Relaxed point defects in Bi2O5 (C2/c)

Each is one defect in a periodic cell, named by the atoms that it adds and removes. Nearby atoms may have rearranged, and its site needn't be the most stable one. Unless it was free, the lattice is the bulk crystal's, which may come from another functional.

One O vacancy (Bi20O49, charge +2), loosely relaxed in r2SCAN:
69
Lattice="6.7305 -7.5518 -0.0247 -8.1539 -2.5173 5.5953 -5.307 -7.5518 -5.5459" pbc="T T T"
O -2.776 -9.613 -4.804
Bi -0.744 -13.953 -4.321
O 1.034 -12.884 -4.227
Bi -3.78 -11.46 -4.127
Bi -3.859 -6.262 -4.015
O -1.802 -12.21 -3.494
O -1.889 -7.124 -3.433
O -4.624 -13.125 -3.219
O 2.078 -10.568 -3.206
O -4.804 -7.871 -3.046
O -0.738 -14.6 -2.373
O -0.789 -9.558 -2.307
O -3.494 -15.563 -2.08
O -3.405 -10.646 -2.133
O -3.455 -5.422 -2.066
Bi -1.36 -11.395 -1.519
Bi -8.224 -8.774 -1.489
O 0.341 -7.25 -1.464
Bi -1.47 -6.226 -1.498
O -6.326 -14.816 -1.372
O 0.472 -12.359 -1.404
Bi -4.48 -9.039 -1.418
Bi -4.524 -13.794 -1.287
Bi 2.221 -11.248 -1.28
O -6.391 -9.753 -1.291
Bi 2.188 -6.298 -1.34
O -2.541 -13.027 -0.685
O -9.324 -10.42 -0.568
O -2.799 -7.825 -0.623
O -2.55 -2.933 -0.642
O 1.394 -4.569 -0.505
O -5.316 -12.072 -0.431
O 1.339 -9.6 -0.404
O -12.175 -9.549 -0.311
O -1.477 -10.568 0.36
O 5.343 -8.116 0.361
O -7.952 -7.957 0.377
O -1.329 -5.505 0.418
O -8.086 -13.055 0.477
O 2.548 -7.154 0.642
O -4.126 -14.702 0.666
O -4.255 -9.596 0.668
O -4.112 -4.717 0.662
Bi -2.234 -8.836 1.242
O -0.404 -7.864 1.318
Bi -8.899 -6.355 1.295
O -7.079 -5.29 1.258
Bi -2.106 -3.791 1.319
Bi -8.907 -11.363 1.358
Bi -5.295 -11.388 1.496
O -7.093 -10.361 1.454
Bi 1.423 -8.848 1.503
O -0.262 -2.844 1.494
Bi -5.272 -6.126 1.772
O -3.291 -12.182 2.086
O -3.259 -2.095 2.1
O -3.33 -7.106 2.161
O -6.109 -7.931 2.35
O -5.962 -3.065 2.421
O -2.09 -9.579 3.147
O -8.851 -7.019 3.225
O -2.123 -4.532 3.232
O -4.867 -10.495 3.438
O -4.857 -5.39 3.658
Bi -2.854 -11.306 4.019
Bi -2.827 -6.276 4.131
O -7.756 -4.729 4.154
Bi -5.993 -3.654 4.395
O -3.989 -7.986 4.886

One Bi vacancy (Bi19O50, charge -3), loosely relaxed in r2SCAN:
69
Lattice="6.7305 -7.5518 -0.0247 -8.1539 -2.5173 5.5953 -5.307 -7.5518 -5.5459" pbc="T T T"
O -2.842 -9.626 -4.753
O -4.338 -6.864 -4.424
Bi -0.706 -13.94 -4.293
O 1.532 -13.414 -4.22
O -5.629 -10.385 -3.989
Bi -3.837 -11.453 -3.946
O -1.844 -12.269 -3.436
O -1.918 -7.278 -3.366
O 2.165 -10.538 -3.22
O -4.655 -13.152 -3.096
O -7.159 -7.366 -2.456
O -0.544 -9.681 -2.353
O -3.409 -15.527 -2.105
O -3.337 -10.507 -2.117
O -3.525 -5.558 -1.937
O 0.387 -12.327 -1.573
Bi -1.561 -6.231 -1.568
Bi -1.423 -11.32 -1.485
Bi -8.218 -8.838 -1.427
Bi -4.65 -8.656 -1.428
O -6.417 -14.765 -1.31
Bi 2.235 -11.39 -1.342
O 0.311 -7.181 -1.315
Bi 2.146 -6.263 -1.255
Bi -4.551 -13.86 -1.172
O -6.449 -9.811 -1.224
O -2.478 -13.027 -0.736
O -2.559 -2.928 -0.688
O -9.382 -10.505 -0.59
O -2.556 -7.927 -0.633
O -5.31 -12.079 -0.425
O 1.397 -9.695 -0.4
O -5.405 -7.068 -0.274
O 1.489 -4.508 -0.344
O -12.174 -9.451 -0.214
O 5.281 -8.122 0.312
O -1.377 -10.549 0.411
O -1.328 -5.446 0.364
O -8.231 -13.072 0.456
O -8.117 -8.063 0.459
O -4.196 -9.625 0.592
O -4.097 -14.627 0.685
O 2.584 -7.173 0.685
O -4.206 -4.552 0.773
Bi -2.227 -8.845 1.234
Bi -8.936 -6.351 1.275
Bi -2.165 -3.803 1.27
Bi -8.953 -11.335 1.407
O -0.362 -7.92 1.437
O -7.137 -5.325 1.426
Bi -5.284 -11.315 1.469
O -7.117 -10.381 1.465
Bi 1.453 -8.908 1.497
Bi -5.297 -6.282 1.561
O -3.278 -12.12 2.054
O -3.294 -7.099 2.121
O -3.317 -2.161 2.132
O -6.06 -7.995 2.461
O 0.569 -10.468 2.562
O -2.18 -9.561 3.161
O -8.869 -7.037 3.201
O -2.153 -4.532 3.193
O -4.913 -10.474 3.459
O -4.916 -5.425 3.532
Bi -2.93 -11.3 3.994
Bi -2.912 -6.237 4.07
O -7.841 -4.725 4.25
Bi -6.023 -3.781 4.431
O -3.973 -7.99 4.87

One Bi vacancy (Bi19O50, charge -1), loosely relaxed in r2SCAN:
69
Lattice="6.7305 -7.5518 -0.0247 -8.1539 -2.5173 5.5953 -5.307 -7.5518 -5.5459" pbc="T T T"
O -2.799 -9.67 -4.856
O -4.434 -6.423 -4.669
Bi -0.639 -13.844 -4.25
Bi -3.898 -11.4 -4.048
O -1.966 -12.119 -3.441
O -1.856 -7.318 -3.4
O 2.146 -10.65 -3.245
O -4.688 -13.1 -3.144
O -4.476 -6.615 -2.716
O -0.55 -9.667 -2.371
O -7.298 -7.273 -2.374
O -3.468 -10.307 -2.177
O -3.447 -15.518 -2.063
O -3.691 -5.737 -2.113
O 0.296 -12.315 -1.587
Bi -1.381 -6.375 -1.613
Bi -1.518 -11.263 -1.516
O -6.339 -9.801 -1.427
Bi -8.201 -8.833 -1.434
O 0.446 -7.276 -1.364
Bi 2.038 -11.241 -1.29
Bi 2.231 -6.247 -1.264
O -6.411 -14.795 -1.244
Bi -4.573 -13.793 -1.22
Bi -4.577 -8.758 -1.176
O -2.516 -12.968 -0.761
O -9.315 -10.532 -0.66
O -2.577 -7.983 -0.652
O -2.681 -2.934 -0.704
O -5.291 -11.998 -0.453
O 1.289 -9.571 -0.373
O 1.342 -4.587 -0.403
O -5.469 -7.096 -0.324
O -11.64 -9.365 0.214
O 5.396 -8.033 0.29
O -1.494 -5.556 0.285
O -8.159 -13.122 0.43
O -1.42 -10.553 0.402
O -8.164 -8.111 0.483
O -4.138 -14.484 0.68
O -4.188 -9.621 0.742
O 2.664 -7.128 0.702
O -4.25 -4.628 0.668
Bi -8.949 -6.351 1.246
Bi -2.223 -3.837 1.212
Bi -8.93 -11.401 1.334
Bi -2.167 -8.853 1.313
O -0.398 -2.834 1.341
O -7.093 -10.422 1.374
O -0.365 -7.829 1.415
O -7.143 -5.328 1.369
Bi -5.287 -11.402 1.501
Bi 1.482 -8.792 1.521
Bi -5.329 -6.319 1.571
O -3.271 -12.103 2.061
O -3.326 -7.135 2.095
O -3.317 -2.16 2.114
O 0.601 -10.449 2.429
O -6.19 -7.972 2.451
O -2.098 -4.573 3.131
O -2.102 -9.58 3.221
O -9.14 -7.021 3.195
O -4.908 -10.501 3.46
O -4.906 -5.395 3.476
Bi -2.93 -11.32 4.023
Bi -2.91 -6.253 4.033
O -7.837 -4.764 4.133
Bi -6.041 -3.752 4.329
O -4.001 -7.936 4.809

One interstitial Bi atom (Bi21O50, charge +5), loosely relaxed in r2SCAN:
71
Lattice="6.7305 -7.5518 -0.0247 -8.1539 -2.5173 5.5953 -5.307 -7.5518 -5.5459" pbc="T T T"
O -2.898 -9.585 -4.888
Bi -5.209 -8.321 -4.67
O 1.124 -13.586 -4.497
Bi -0.96 -13.735 -4.278
Bi -3.804 -11.424 -4.142
Bi -3.62 -5.734 -3.856
O -1.877 -12.079 -3.434
O -1.752 -6.898 -3.438
O 2.427 -10.956 -3.275
O -4.209 -7.843 -2.965
O -7.082 -7.405 -2.719
O -0.582 -9.544 -2.388
O -3.335 -15.41 -2.185
O -3.453 -10.447 -2.145
O -3.561 -5.554 -1.774
O 0.269 -12.265 -1.546
Bi -1.501 -11.152 -1.453
O -6.326 -9.741 -1.457
Bi -8.153 -8.747 -1.503
Bi -4.484 -13.73 -1.394
O 0.369 -7.257 -1.378
Bi 2.181 -6.269 -1.367
Bi -1.394 -6.207 -1.406
O -6.277 -14.768 -1.176
Bi 2.064 -11.298 -1.22
Bi -4.51 -8.804 -1.087
O -2.432 -13.012 -0.798
O -9.245 -10.457 -0.666
O -2.631 -2.975 -0.674
O -2.527 -7.975 -0.587
O -5.298 -12.023 -0.538
O 1.326 -9.528 -0.461
O 1.324 -4.533 -0.523
O -5.362 -7.048 -0.369
O -11.849 -9.701 0.011
O 4.909 -8.082 0.18
O -7.938 -8.017 0.396
O -3.922 -14.627 0.478
O -8.16 -13.017 0.497
O -1.318 -10.546 0.488
O -1.342 -5.449 0.5
O 2.468 -7.042 0.652
O -4.171 -9.696 0.793
O -4.258 -4.561 0.774
Bi -8.721 -6.285 1.219
Bi -9.002 -11.265 1.341
Bi -2.285 -3.812 1.319
Bi -5.392 -11.508 1.422
O -7.115 -10.393 1.408
Bi -2.167 -8.868 1.378
Bi 1.428 -8.786 1.458
O -0.386 -7.792 1.485
O -0.348 -2.756 1.476
Bi -5.2 -6.362 1.555
O -6.983 -5.266 1.637
O -3.249 -12.129 1.839
O -3.254 -7.133 2.199
O 0.606 -5.509 2.237
O -3.412 -2.191 2.169
O 0.431 -10.358 2.418
O -6.188 -7.992 2.369
O -9.328 -6.906 3.099
O -1.998 -4.511 3.219
O -2.278 -9.614 3.294
O -5.04 -10.657 3.394
O -4.795 -5.43 3.491
Bi -3.082 -11.451 3.797
Bi -2.782 -6.216 4.128
Bi -5.807 -3.707 4.175
O -7.845 -4.368 4.576
O -4.037 -7.891 4.918

One interstitial Bi atom (Bi21O50, charge +3), loosely relaxed in r2SCAN:
71
Lattice="6.7305 -7.5518 -0.0247 -8.1539 -2.5173 5.5953 -5.307 -7.5518 -5.5459" pbc="T T T"
O -2.7 -9.573 -4.899
Bi -0.871 -13.933 -4.237
O 1.152 -13.075 -4.073
Bi -3.839 -11.229 -4.092
Bi -3.683 -6.579 -4.067
O -1.916 -12.218 -3.412
O -1.779 -7.125 -3.384
O -4.812 -12.878 -3.263
O -4.617 -8.169 -3.242
O 2.12 -10.24 -2.997
O -0.576 -9.61 -2.457
O -7.322 -7.063 -2.31
O -3.406 -5.405 -2.165
O -3.33 -15.528 -2.131
O -3.405 -10.492 -2.08
O 0.428 -12.247 -1.564
Bi -4.33 -13.772 -1.526
Bi -1.395 -11.252 -1.508
Bi -8.059 -8.797 -1.42
O 0.34 -7.227 -1.401
Bi -1.437 -6.151 -1.438
O -6.248 -9.805 -1.324
Bi -4.458 -8.753 -1.292
Bi 2.111 -6.191 -1.225
O -6.363 -14.547 -1.137
Bi 2.236 -11.351 -1.123
O -2.542 -12.939 -0.665
O -9.269 -10.49 -0.663
O -2.481 -7.933 -0.701
O -2.538 -2.953 -0.621
O -5.392 -7.095 -0.48
O 1.376 -4.44 -0.453
O -12.039 -9.571 -0.431
O 1.393 -9.604 -0.415
O -5.246 -12.241 -0.047
O -8.249 -13.112 0.349
O -1.285 -10.575 0.421
O 5.375 -7.987 0.439
O -8.373 -8.027 0.457
O -1.307 -5.515 0.494
O -3.965 -9.601 0.616
O -4.368 -14.68 0.733
O 2.497 -7.102 0.72
O -4.119 -4.704 0.771
Bi -6.352 -13.764 0.853
O -7.091 -10.342 1.223
Bi -8.92 -11.272 1.31
Bi -1.995 -8.822 1.254
Bi -8.94 -6.229 1.349
O -7.073 -5.351 1.334
Bi -5.329 -6.426 1.445
Bi -2.12 -3.817 1.358
O -0.366 -2.731 1.357
Bi 1.54 -8.904 1.493
O -0.233 -7.811 1.596
Bi -5.167 -10.901 1.673
O -3.237 -7.141 1.933
O -3.334 -12.096 2.189
O -3.229 -2.118 2.166
O 0.638 -10.565 2.315
O -5.805 -8.251 2.361
O -2.225 -9.474 3.189
O -8.689 -7.06 3.207
O -2.168 -4.577 3.279
O -4.959 -5.543 3.418
O -4.888 -10.455 3.697
Bi -3.033 -6.354 3.846
Bi -2.819 -11.247 4.124
O -7.76 -4.717 4.173
Bi -5.941 -3.739 4.231
O -4.01 -7.942 4.945

O in place of one Bi atom (Bi19O51, charge +1, atomic moments summing to 1.7 μB), loosely relaxed in r2SCAN:
70
Lattice="6.7305 -7.5518 -0.0247 -8.1539 -2.5173 5.5953 -5.307 -7.5518 -5.5459" pbc="T T T"
O -2.714 -9.655 -4.849
O -4.406 -6.621 -4.483
Bi -0.723 -13.959 -4.339
O 1.359 -13.193 -4.291
Bi -3.542 -11.532 -4.05
O -5.481 -10.288 -3.948
O -5.237 -9.044 -3.649
O -1.644 -12.227 -3.441
O -1.869 -7.217 -3.387
O 2.311 -10.685 -3.271
O -4.655 -13.002 -3.137
O -7.168 -7.234 -2.46
O -0.415 -9.722 -2.405
O -3.26 -10.465 -2.169
O -3.397 -15.437 -2.142
O -3.614 -5.625 -1.809
Bi -8.227 -8.739 -1.465
Bi -1.494 -6.286 -1.54
O -6.335 -14.726 -1.371
O 0.383 -12.339 -1.378
Bi -1.367 -11.245 -1.404
Bi 2.15 -11.287 -1.327
O 0.367 -7.195 -1.341
Bi 2.195 -6.26 -1.314
Bi -4.502 -13.749 -1.216
O -6.429 -9.768 -1.241
Bi -4.523 -8.847 -1.239
O -2.446 -12.958 -0.745
O -2.463 -8.07 -0.689
O -2.607 -2.918 -0.687
O -9.407 -10.364 -0.572
O -4.981 -6.9 -0.46
O -5.219 -11.952 -0.448
O 1.361 -9.581 -0.413
O 1.43 -4.502 -0.443
O -12.512 -9.495 -0.158
O 5.175 -8.144 0.288
O -8.069 -12.949 0.401
O -7.863 -7.903 0.371
O -1.359 -5.425 0.384
O -1.333 -10.518 0.507
O -4.024 -14.675 0.571
O -4.181 -9.597 0.737
O 2.535 -7.05 0.7
O -4.321 -4.476 0.786
Bi -2.177 -8.81 1.321
Bi -8.927 -6.353 1.258
Bi -2.347 -3.83 1.25
Bi -8.914 -11.294 1.395
O -0.363 -7.795 1.398
Bi -5.29 -11.363 1.503
O -7.073 -10.344 1.486
Bi 1.435 -8.812 1.488
Bi -5.298 -6.3 1.509
O -7.124 -5.317 1.535
O -3.229 -12.083 2.012
O -3.285 -7.063 2.11
O -3.332 -2.105 2.127
O -6.129 -7.975 2.399
O 0.479 -10.347 2.573
O -2.234 -9.489 3.249
O -9.124 -6.985 3.206
O -2.092 -4.455 3.182
O -4.916 -10.517 3.47
O -4.846 -5.402 3.458
Bi -2.9 -11.314 3.954
Bi -2.845 -6.207 4.062
Bi -5.937 -3.798 4.341
O -7.808 -4.681 4.404
O -3.991 -7.894 4.927

O in place of one Bi atom (Bi19O51, charge +3), loosely relaxed in r2SCAN:
70
Lattice="6.7305 -7.5518 -0.0247 -8.1539 -2.5173 5.5953 -5.307 -7.5518 -5.5459" pbc="T T T"
O -2.812 -9.53 -4.83
O -4.321 -6.349 -4.515
Bi -0.863 -13.916 -4.324
Bi -3.649 -11.373 -4.065
O 1.421 -13.2 -4.02
O -1.749 -12.145 -3.439
O -1.877 -7.207 -3.412
O 2.14 -10.658 -3.296
O -4.634 -12.952 -3.179
O -5.852 -9.229 -3.23
O -7.313 -7.092 -2.407
O -0.511 -9.599 -2.348
O -3.447 -15.412 -2.209
O -3.312 -10.325 -2.161
O -6.142 -9.633 -1.891
O -3.474 -5.616 -1.832
Bi -1.481 -6.181 -1.607
O 0.459 -12.386 -1.527
Bi -8.359 -8.702 -1.523
O 0.338 -7.221 -1.457
Bi 2.278 -11.404 -1.39
Bi -1.259 -11.259 -1.417
O -6.317 -14.711 -1.305
Bi -4.494 -13.664 -1.251
Bi 2.14 -6.254 -1.313
Bi -4.263 -8.873 -0.987
O -2.418 -12.907 -0.752
O -9.429 -10.392 -0.627
O -2.573 -2.918 -0.612
O -2.421 -7.981 -0.542
O -5.366 -7.232 -0.454
O -5.181 -11.87 -0.44
O 1.33 -9.764 -0.431
O 1.434 -4.473 -0.439
O -5.952 -16.867 -0.112
O -7.955 -8.049 0.358
O 5.35 -8.004 0.358
O -1.215 -5.424 0.355
O -3.994 -14.606 0.534
O -8.183 -13.004 0.465
O -1.366 -10.56 0.516
O 2.535 -7.146 0.632
O -4.288 -4.6 0.769
O -4.08 -9.636 0.916
O -7.011 -10.343 1.208
Bi -8.874 -6.322 1.233
Bi -2.314 -3.966 1.274
Bi -8.881 -11.244 1.382
Bi 1.471 -8.901 1.428
Bi -2.03 -8.825 1.443
O -0.263 -7.778 1.394
O -7.027 -5.35 1.364
Bi -5.241 -6.391 1.484
O -0.384 -2.81 1.513
Bi -5.268 -11.409 1.56
O -3.253 -12.145 2.112
O -3.202 -7.052 2.119
O -3.314 -2.16 2.122
O -6.039 -8.07 2.362
O 0.432 -10.329 2.567
O -8.8 -6.982 3.167
O -2.096 -4.46 3.25
O -2.212 -9.488 3.352
O -4.946 -10.548 3.534
O -4.856 -5.481 3.46
Bi -2.931 -11.312 4.046
Bi -2.853 -6.211 4.106
Bi -5.924 -3.866 4.266
O -7.81 -4.674 4.357
O -3.996 -7.916 4.939

O in place of one Bi atom (Bi19O51, charge -1), loosely relaxed in r2SCAN:
70
Lattice="6.7305 -7.5518 -0.0247 -8.1539 -2.5173 5.5953 -5.307 -7.5518 -5.5459" pbc="T T T"
O -2.683 -9.713 -4.836
Bi -0.786 -13.92 -4.306
O -4.348 -6.786 -4.188
O 1.406 -13.343 -4.065
Bi -3.825 -11.408 -3.994
O -1.797 -12.155 -3.474
O -4.793 -8.109 -3.474
O -1.825 -7.204 -3.462
O 2.091 -10.494 -3.201
O -4.585 -13.12 -3.119
O -0.706 -14.615 -2.395
O -0.61 -9.586 -2.309
O -3.463 -15.562 -2.082
O -3.396 -10.406 -2.125
O -3.484 -5.519 -1.976
Bi -1.527 -6.197 -1.635
O 0.407 -12.293 -1.546
Bi -1.393 -11.285 -1.475
O -6.314 -9.692 -1.474
Bi -8.2 -8.794 -1.488
O 0.321 -7.2 -1.427
O -6.403 -14.77 -1.33
Bi 2.259 -11.373 -1.347
Bi -4.508 -8.672 -1.324
Bi 2.14 -6.259 -1.283
Bi -4.55 -13.829 -1.189
O -2.513 -12.924 -0.72
O -2.554 -7.956 -0.698
O -2.526 -2.932 -0.693
O -9.327 -10.463 -0.603
O -5.3 -12.043 -0.433
O 1.41 -9.685 -0.39
O -5.338 -7.024 -0.391
O 1.421 -4.534 -0.379
O -12.407 -9.606 0.007
O -1.368 -5.525 0.338
O -1.362 -10.53 0.437
O 5.219 -8.095 0.36
O -8.006 -8.012 0.38
O -8.081 -13.027 0.462
O -4.055 -14.628 0.656
O -4.166 -9.601 0.652
O 2.538 -7.146 0.672
O -4.206 -4.537 0.776
Bi -8.902 -6.334 1.24
Bi -2.147 -3.845 1.25
O -7.039 -10.341 1.344
Bi -2.189 -8.823 1.27
O -7.078 -5.321 1.336
Bi -8.866 -11.314 1.397
O -0.347 -7.87 1.388
O -0.324 -2.852 1.395
Bi -5.243 -11.342 1.485
Bi 1.456 -8.897 1.503
Bi -5.253 -6.285 1.536
O -3.259 -12.124 2.082
O -3.259 -7.08 2.114
O -3.285 -2.143 2.12
O -6.019 -7.994 2.417
O 0.548 -10.448 2.578
O -2.169 -9.523 3.207
O -8.794 -7.006 3.166
O -2.077 -4.515 3.191
O -4.896 -10.464 3.466
O -4.879 -5.409 3.514
Bi -2.902 -11.281 4.022
Bi -2.888 -6.199 4.085
O -7.793 -4.689 4.208
Bi -5.973 -3.747 4.448
O -3.978 -7.939 4.928

O in place of one Bi atom (Bi19O51, charge +2, atomic moments summing to 0.9 μB), loosely relaxed in r2SCAN:
70
Lattice="6.7305 -7.5518 -0.0247 -8.1539 -2.5173 5.5953 -5.307 -7.5518 -5.5459" pbc="T T T"
O -2.696 -9.664 -4.885
O -4.364 -6.32 -4.533
Bi -0.863 -13.978 -4.335
O 1.358 -13.174 -4.059
Bi -3.612 -11.465 -4.063
O -5.453 -10.222 -3.798
O -1.704 -12.219 -3.468
O -5.113 -8.948 -3.509
O -1.894 -7.249 -3.396
O 2.341 -10.709 -3.268
O -4.659 -13.014 -3.178
O -0.406 -9.753 -2.424
O -7.214 -7.157 -2.442
O -3.377 -15.415 -2.18
O -3.265 -10.495 -2.139
O -3.619 -5.641 -1.801
Bi -1.514 -6.311 -1.551
Bi -8.227 -8.741 -1.469
O 0.411 -12.347 -1.394
Bi -1.353 -11.267 -1.417
O 0.348 -7.219 -1.364
Bi 2.157 -6.256 -1.359
O -6.306 -14.761 -1.295
Bi 2.169 -11.277 -1.314
Bi -4.566 -8.911 -1.289
Bi -4.475 -13.72 -1.247
O -6.467 -9.782 -1.156
O -2.433 -12.957 -0.735
O -2.498 -8.094 -0.72
O -2.585 -2.878 -0.654
O -9.437 -10.365 -0.591
O -5.034 -6.943 -0.579
O -5.23 -11.958 -0.454
O 1.419 -4.506 -0.457
O 1.324 -9.601 -0.407
O -5.977 -16.86 -0.118
O 5.29 -8.079 0.331
O -8.056 -12.955 0.382
O -7.882 -7.915 0.375
O -1.334 -5.423 0.375
O -4.004 -14.667 0.537
O -1.32 -10.551 0.504
O 2.503 -7.115 0.635
O -4.189 -9.616 0.706
O -4.273 -4.505 0.778
Bi -2.183 -8.841 1.28
Bi -8.913 -6.348 1.275
Bi -2.286 -3.818 1.272
Bi -8.907 -11.301 1.383
O -0.38 -7.808 1.409
Bi -5.261 -6.341 1.428
Bi -5.285 -11.38 1.503
O -7.069 -10.361 1.535
Bi 1.41 -8.833 1.493
O -7.077 -5.339 1.523
O -3.213 -12.08 2.035
O -3.261 -7.074 2.069
O -3.33 -2.107 2.118
O -6.097 -8.002 2.34
O 0.438 -10.331 2.598
O -2.239 -9.468 3.232
O -9.104 -7.002 3.217
O -2.087 -4.477 3.203
O -4.829 -5.483 3.428
O -4.92 -10.523 3.477
Bi -2.896 -11.278 3.976
Bi -2.828 -6.246 4.052
Bi -5.883 -3.888 4.272
O -7.795 -4.639 4.44
O -3.986 -7.935 4.921

O in place of one Bi atom (Bi19O51, charge +4, atomic moments summing to 0.8 μB), loosely relaxed in r2SCAN:
70
Lattice="6.7305 -7.5518 -0.0247 -8.1539 -2.5173 5.5953 -5.307 -7.5518 -5.5459" pbc="T T T"
O -2.8 -9.533 -4.864
O -4.344 -6.341 -4.507
Bi -0.835 -13.91 -4.343
Bi -3.608 -11.379 -4.06
O 1.404 -13.192 -4.013
O -1.704 -12.142 -3.433
O -5.815 -9.225 -3.267
O -1.945 -7.337 -3.324
O 1.798 -10.501 -3.181
O -4.649 -12.905 -3.143
O -0.237 -9.72 -2.475
O -7.287 -7.087 -2.422
O -7.42 -12.006 -2.281
O -3.439 -15.398 -2.186
O -3.173 -10.285 -2.19
O -3.451 -5.543 -1.965
O -6.079 -9.62 -1.919
Bi -1.481 -6.186 -1.601
O 0.469 -12.429 -1.458
Bi -8.331 -8.684 -1.532
O 0.334 -7.229 -1.452
Bi -1.24 -11.307 -1.409
O -6.321 -14.711 -1.29
Bi 2.275 -11.419 -1.324
Bi 2.129 -6.242 -1.302
Bi -4.501 -13.663 -1.233
Bi -4.228 -8.892 -0.971
O -2.421 -12.951 -0.758
O -9.456 -10.358 -0.658
O -2.373 -8.002 -0.554
O -2.567 -2.941 -0.61
O -5.313 -7.223 -0.471
O -5.149 -11.838 -0.418
O 1.335 -9.778 -0.384
O 1.425 -4.462 -0.433
O -5.966 -16.856 -0.086
O 5.334 -8.018 0.342
O -8.192 -12.97 0.421
O -7.998 -8.065 0.371
O -1.234 -5.454 0.364
O -1.412 -10.571 0.495
O -4.079 -14.54 0.609
O 2.533 -7.115 0.649
O -4.267 -4.626 0.776
O -4.068 -9.617 0.945
O -7.026 -10.289 1.162
Bi -8.902 -6.336 1.238
Bi -8.895 -11.203 1.288
Bi -2.294 -3.972 1.293
Bi 1.49 -8.87 1.45
O -0.251 -7.763 1.401
O -7.054 -5.36 1.366
Bi -2.013 -8.806 1.451
Bi -5.267 -6.413 1.476
O -0.356 -2.796 1.506
Bi -5.301 -11.362 1.568
O -3.2 -7.057 2.107
O -3.289 -2.146 2.126
O -3.377 -12.238 2.163
O -6.04 -8.106 2.353
O 0.433 -10.321 2.546
O -8.732 -7.029 3.157
O -2.195 -9.515 3.341
O -4.872 -5.497 3.437
O -4.966 -10.544 3.543
Bi -2.948 -11.315 4.035
Bi -2.864 -6.223 4.084
Bi -5.951 -3.88 4.235
O -7.834 -4.693 4.343
O -4.007 -7.905 4.932

Bi in place of one O atom (Bi21O49, charge +5), loosely relaxed in r2SCAN:
70
Lattice="6.7305 -7.5518 -0.0247 -8.1539 -2.5173 5.5953 -5.307 -7.5518 -5.5459" pbc="T T T"
O -2.781 -9.636 -4.817
Bi -0.821 -13.917 -4.493
Bi -3.761 -11.545 -4.275
Bi -3.713 -6.298 -4.092
O -5.492 -10.414 -4.014
O 1.045 -13.237 -3.679
O -1.734 -12.19 -3.561
O -1.831 -7.09 -3.461
O 2.054 -10.586 -3.224
O -4.638 -7.935 -2.816
O -0.867 -14.66 -2.512
O -7.37 -12.049 -2.267
O -0.927 -9.472 -2.271
O -3.394 -10.858 -2.236
O -3.537 -15.57 -2.068
O -3.597 -5.47 -2.009
Bi -1.424 -11.314 -1.519
O -6.498 -9.762 -1.461
Bi -8.364 -8.865 -1.483
O 0.298 -7.303 -1.487
Bi -5.798 -6.585 -1.465
Bi 2.125 -6.337 -1.451
O 0.506 -12.052 -1.351
Bi -4.506 -9.442 -1.354
Bi -1.52 -6.301 -1.443
Bi -4.466 -13.714 -1.304
Bi 2.401 -11.052 -1.262
O -6.256 -14.747 -1.116
O -2.44 -13.057 -0.713
O 1.403 -4.555 -0.67
O -2.852 -7.885 -0.615
O -2.417 -2.876 -0.615
O -5.101 -11.873 -0.481
O -9.423 -10.392 -0.488
O 1.325 -9.532 -0.424
O -12.296 -9.599 -0.314
O -7.77 -7.771 0.159
O 5.347 -8.083 0.342
O -1.63 -10.584 0.373
O -1.267 -5.467 0.42
O -7.975 -13.063 0.495
O -4.046 -14.701 0.635
O 2.505 -7.105 0.581
O -4.065 -4.667 0.636
O -4.329 -9.55 0.756
Bi -2.241 -8.788 1.233
O -7.011 -5.306 1.187
O -0.417 -7.816 1.338
Bi -8.841 -6.352 1.336
Bi -8.897 -11.422 1.361
O -7.108 -10.364 1.422
Bi -2.053 -3.774 1.358
Bi -5.307 -11.394 1.51
Bi 1.388 -8.82 1.499
Bi -5.201 -6.068 1.84
O -3.311 -12.214 2.115
O -3.293 -2.097 2.088
O -3.267 -7.024 2.157
O -6.108 -7.881 2.287
O 0.715 -5.638 2.267
O -5.985 -3.055 2.413
O -2.082 -9.489 3.153
O -8.943 -7.076 3.237
O -4.875 -10.532 3.446
O -4.788 -5.33 3.703
Bi -2.801 -11.245 3.978
Bi -2.762 -6.251 4.129
O -7.759 -4.76 4.096
Bi -6.021 -3.673 4.383
O -3.984 -7.938 4.791
